Relaxed surfaces of CuInO2 (P63/mmc)

Miller indices refer to the conventional cell with roughly a = 3.3 Å, c = 11.6 Å. A slab's termination, or an adsorbate's site, needn't be the most stable one. Unless it was free, the lattice is the bulk crystal's, which may come from another functional.

A (10-10) slab (8 Cu, 8 In and 16 O atoms), relaxed in r2SCAN:
32
Lattice="3.3074 0 0 0 11.5447 0 0 0 24.8423" pbc="T T F"
O 0 6.829 7.194
O 0 10.488 7.194
Cu 0 8.659 7.284
In 1.654 5.978 8.137
In 1.654 11.339 8.137
O 0 1.049 8.994
O 0 4.724 8.994
Cu 0 2.886 9.052
O 1.654 6.825 10.115
O 1.654 10.492 10.115
Cu 1.654 8.659 10.167
In 0 0.064 10.983
In 0 5.709 10.983
O 1.654 1.065 11.963
Cu 1.654 2.886 12.012
O 1.654 4.708 11.963
Cu 0 8.659 12.83
O 0 6.837 12.88
O 0 10.48 12.88
In 1.654 5.836 13.859
In 1.654 11.481 13.859
O 0 1.052 14.728
Cu 0 2.886 14.675
O 0 4.72 14.728
O 1.654 6.821 15.849
Cu 1.654 8.659 15.791
O 1.654 10.496 15.849
In 0 0.206 16.706
In 0 5.567 16.706
O 1.654 1.057 17.648
Cu 1.654 2.886 17.558
O 1.654 4.716 17.648

A (21-30) slab (20 Cu, 20 In and 40 O atoms), relaxed in r2SCAN:
80
Lattice="8.7505 0 0 0 11.5447 0 0 0 24.8051" pbc="T T F"
O 0.742 6.823 7.189
O 0.742 10.494 7.189
Cu 0.82 8.659 7.308
In 2.413 0.003 7.691
In 2.413 5.769 7.691
O 4.115 1.077 7.849
O 4.115 4.696 7.849
Cu 3.956 2.886 7.941
O 6.282 6.85 8.284
O 6.282 10.467 8.284
Cu 6.322 8.659 8.407
In 8.124 6.041 8.673
In 8.124 11.276 8.673
O 1.082 1.056 9.005
O 1.082 4.717 9.005
Cu 1.059 2.886 9.093
O 3.115 6.836 9.398
O 3.115 10.481 9.398
Cu 3.081 8.659 9.459
In 5.022 0.037 9.574
In 5.022 5.735 9.574
O 6.913 1.057 9.995
Cu 6.969 2.886 10.025
O 6.913 4.715 9.995
O 0.043 6.842 10.541
O 0.043 10.475 10.541
Cu 0.064 8.659 10.608
In 1.887 0.057 10.821
In 1.887 5.715 10.821
O 3.783 1.059 11.106
Cu 3.778 2.886 11.121
O 3.783 4.713 11.106
Cu 5.651 8.659 11.427
O 5.634 6.819 11.454
O 5.634 10.498 11.454
In 7.466 0.038 11.884
In 7.466 5.735 11.884
O 0.606 1.065 12.238
O 0.606 4.707 12.238
Cu 0.614 2.886 12.269
Cu 2.511 8.659 12.536
O 2.519 6.837 12.567
O 2.519 10.48 12.567
In 4.41 5.81 12.921
In 4.41 11.507 12.921
O 6.241 1.047 13.352
Cu 6.225 2.886 13.378
O 6.241 4.725 13.352
O 8.093 6.832 13.699
Cu 8.097 8.659 13.684
O 8.093 10.485 13.699
In 1.238 5.83 13.984
In 1.238 11.488 13.984
Cu 3.061 2.886 14.197
O 3.082 1.07 14.264
O 3.082 4.703 14.264
O 4.963 6.83 14.811
Cu 4.906 8.659 14.78
O 4.963 10.488 14.811
In 6.854 5.81 15.232
In 6.854 11.507 15.232
Cu 0.044 2.886 15.346
O 0.01 1.064 15.407
O 0.01 4.709 15.407
Cu 2.066 8.659 15.712
O 2.043 6.828 15.8
O 2.043 10.489 15.8
In 3.751 0.268 16.132
In 3.751 5.504 16.132
Cu 5.554 2.886 16.399
O 5.594 1.078 16.521
O 5.594 4.694 16.521
Cu 7.92 8.659 16.864
O 7.761 6.849 16.956
O 7.761 10.468 16.956
In 0.712 5.776 17.114
In 0.712 11.541 17.114
Cu 2.306 2.886 17.498
O 2.383 1.051 17.616
O 2.383 4.722 17.616

A (11-20) slab (14 Cu, 14 In and 28 O atoms), relaxed in r2SCAN:
56
Lattice="5.7285 0 0 0 11.5447 0 0 0 24.2621" pbc="T T F"
O 1.72 1.063 7.185
O 1.72 4.709 7.185
O 4.008 6.836 7.185
O 4.008 10.481 7.185
In 0 0 7.316
Cu 1.594 2.886 7.323
In 0 5.772 7.316
Cu 4.135 8.659 7.323
In 2.864 0 8.738
In 2.864 5.772 8.738
O 4.732 1.076 8.875
Cu 4.769 2.886 8.936
O 4.732 4.696 8.875
O 0.996 6.848 8.875
Cu 0.96 8.659 8.936
O 0.996 10.469 8.875
Cu 1.903 2.886 10.448
Cu 3.826 8.659 10.448
In 0 0 10.507
O 1.91 1.053 10.46
O 1.91 4.72 10.46
In 0 5.772 10.507
O 3.819 6.825 10.46
O 3.819 10.492 10.46
In 2.864 0 12.131
O 4.768 1.061 12.131
Cu 4.767 2.886 12.131
O 4.768 4.711 12.131
In 2.864 5.772 12.131
O 0.96 6.834 12.131
Cu 0.962 8.659 12.131
O 0.96 10.483 12.131
In 0 0 13.756
O 1.91 1.053 13.802
Cu 1.903 2.886 13.814
O 1.91 4.72 13.802
In 0 5.772 13.756
O 3.819 6.825 13.802
Cu 3.826 8.659 13.814
O 3.819 10.492 13.802
Cu 4.769 2.886 15.326
Cu 0.96 8.659 15.326
O 4.732 1.076 15.387
O 4.732 4.696 15.387
O 0.996 6.848 15.387
O 0.996 10.469 15.387
In 2.864 0 15.524
In 2.864 5.772 15.524
In 0 0 16.946
Cu 1.594 2.886 16.939
In 0 5.772 16.946
Cu 4.135 8.659 16.939
O 1.72 1.063 17.077
O 1.72 4.709 17.077
O 4.008 6.836 17.077
O 4.008 10.481 17.077

A (20-21) slab (16 Cu, 16 In and 32 O atoms), relaxed in r2SCAN with the first 23 atoms held:
64
Lattice="3.3074 0 0 1.6537 23.2664 0 0 0 25.9234" pbc="T T F"
O 1.654 0.226 11.197
Cu 1.654 2.041 11.422
O 1.654 17.647 11.434
In 3.307 10.752 11.54
O 1.654 3.856 11.647
Cu 1.654 19.462 11.659
O 1.654 21.277 11.884
In 3.307 16.48 12.251
O 1.654 11.683 12.618
Cu 1.654 13.498 12.843
O 3.307 5.837 12.855
In 3.307 22.209 12.962
Cu 3.307 7.652 13.08
O 1.654 15.313 13.068
O 3.307 9.467 13.305
In 1.654 4.671 13.672
O 1.654 23.14 14.039
Cu 3.307 1.689 14.264
O 3.307 17.294 14.276
In 1.654 10.399 14.383
O 3.307 3.504 14.49
Cu 3.307 19.109 14.501
O 3.307 20.924 14.727
O 3.307 6.619 7.184
Cu 3.307 8.419 7.466
O 3.307 10.238 7.609
In 1.654 5.661 8.016
O 3.307 0.816 8.606
O 3.307 17.877 8.575
O 3.307 4.344 8.72
In 1.654 10.933 8.673
Cu 3.307 2.511 8.767
Cu 3.307 19.65 9.051
O 3.307 21.397 9.293
In 1.654 16.923 9.411
O 3.307 12.016 9.712
Cu 3.307 13.818 10.031
In 1.654 22.537 9.979
O 1.654 6.206 10.105
O 3.307 15.639 10.186
Cu 1.654 8.002 10.362
O 1.654 9.813 10.517
In 3.307 5.003 10.824
In 1.654 16.159 15.099
O 3.307 11.349 15.401
Cu 3.307 13.163 15.579
O 1.654 5.483 15.773
O 3.307 14.965 15.835
In 1.654 21.872 15.799
Cu 1.654 7.314 15.921
O 1.654 9.129 16.22
In 3.307 4.175 16.517
O 3.307 22.824 16.894
Cu 1.654 1.39 17.024
In 3.307 10.235 17.244
O 1.654 16.887 17.193
O 1.654 3.194 17.339
Cu 1.654 18.724 17.264
O 1.654 20.529 17.538
In 3.307 15.557 17.903
O 1.654 10.964 18.288
Cu 1.654 12.789 18.427
O 1.654 14.593 18.733
In 3.307 21.495 18.683
